Relaxed structures: I41/a SrZnF4(001) on P42/nmc ZrO2(100)

2 cells of SrZnF4(001) on 3 of ZrO2(100), with [100] along [001]; the film is strained by −0.6% and −4.2% in the plane and +2.7% along its normal. The learned potential PET-MAD placed the film on the substrate, for up to three pairs of terminations. DFT then relaxed up to 6 Å on each side of the interface, with the rest of the substrate held and the rest of the film rigid, and the same atoms of each slab alone.

The strained slab of I41/a SrZnF4(001) alone (56 F, 14 Sr and 14 Zn atoms), relaxed in r2SCAN+rVV10:
84
Lattice="0 5.2012 0 -10.7875 0 0 0 0 33.6" pbc="T T F"
F -7.843 3.497 6.918
F -10.004 1.071 7.021
F -2.269 3.209 6.963
F -4.257 0.812 7.176
Zn -9.067 2.468 7.917
Sr -6.386 5.111 7.906
Sr -1.119 5.116 7.863
Zn -3.579 2.407 8.049
F -5.22 3.148 8.666
F -10.549 3.328 8.783
F -7.857 1.457 9.067
F -2.489 1.356 9.29
F -2.529 3.985 9.652
F -7.8 4.106 9.72
F -10.598 0.643 9.879
F -5.205 0.575 9.943
Zn -9.02 5.18 10.742
Zn -3.576 5.179 10.786
Sr -6.336 2.535 10.86
Sr -0.928 2.551 10.877
F -9.86 3.812 11.838
F -4.447 3.769 11.813
F -8.116 1.215 11.884
F -2.672 1.169 11.968
F -10.782 1.262 12.761
F -5.389 1.262 12.761
F -7.206 3.836 12.76
F -1.812 3.836 12.76
Sr -8.993 2.548 13.81
Sr -3.599 2.548 13.81
Zn -6.296 5.149 13.809
Zn -0.902 5.149 13.809
F -7.655 0.788 14.852
F -2.261 0.788 14.852
F -10.338 4.302 14.855
F -4.944 4.302 14.855
F -10.34 1.701 15.732
F -4.946 1.701 15.732
F -7.655 3.388 15.736
F -2.262 3.388 15.736
Zn -6.296 2.548 16.778
Zn -0.903 2.548 16.778
Sr -8.994 5.15 16.778
Sr -3.6 5.15 16.778
F -7.206 1.235 17.828
F -1.812 1.235 17.828
F -10.782 3.862 17.826
F -5.388 3.862 17.826
F -9.903 1.236 18.693
F -4.509 1.236 18.693
F -8.085 3.863 18.694
F -2.692 3.863 18.694
Zn -8.992 2.549 19.742
Zn -3.599 2.549 19.742
Sr -6.296 5.149 19.743
Sr -0.902 5.149 19.743
F -7.641 1.701 20.788
F -2.248 1.701 20.788
F -10.352 3.389 20.785
F -4.958 3.389 20.785
F -10.375 0.791 21.679
F -4.981 0.791 21.679
F -7.621 4.3 21.672
F -2.228 4.3 21.672
Sr -6.299 2.549 22.732
Sr -0.905 2.549 22.732
Zn -8.992 5.15 22.686
Zn -3.599 5.15 22.686
F -8.12 1.286 23.726
F -2.727 1.286 23.726
F -9.869 3.815 23.726
F -4.475 3.815 23.726
F -10.78 1.274 24.686
F -5.386 1.274 24.686
F -7.213 3.834 24.674
F -1.819 3.834 24.674
Sr -8.996 2.555 25.666
Sr -3.603 2.555 25.666
Zn -6.303 5.154 25.743
Zn -0.909 5.154 25.743
F -7.597 0.942 26.681
F -2.204 0.942 26.681
F -10.41 4.156 26.682
F -5.016 4.156 26.682
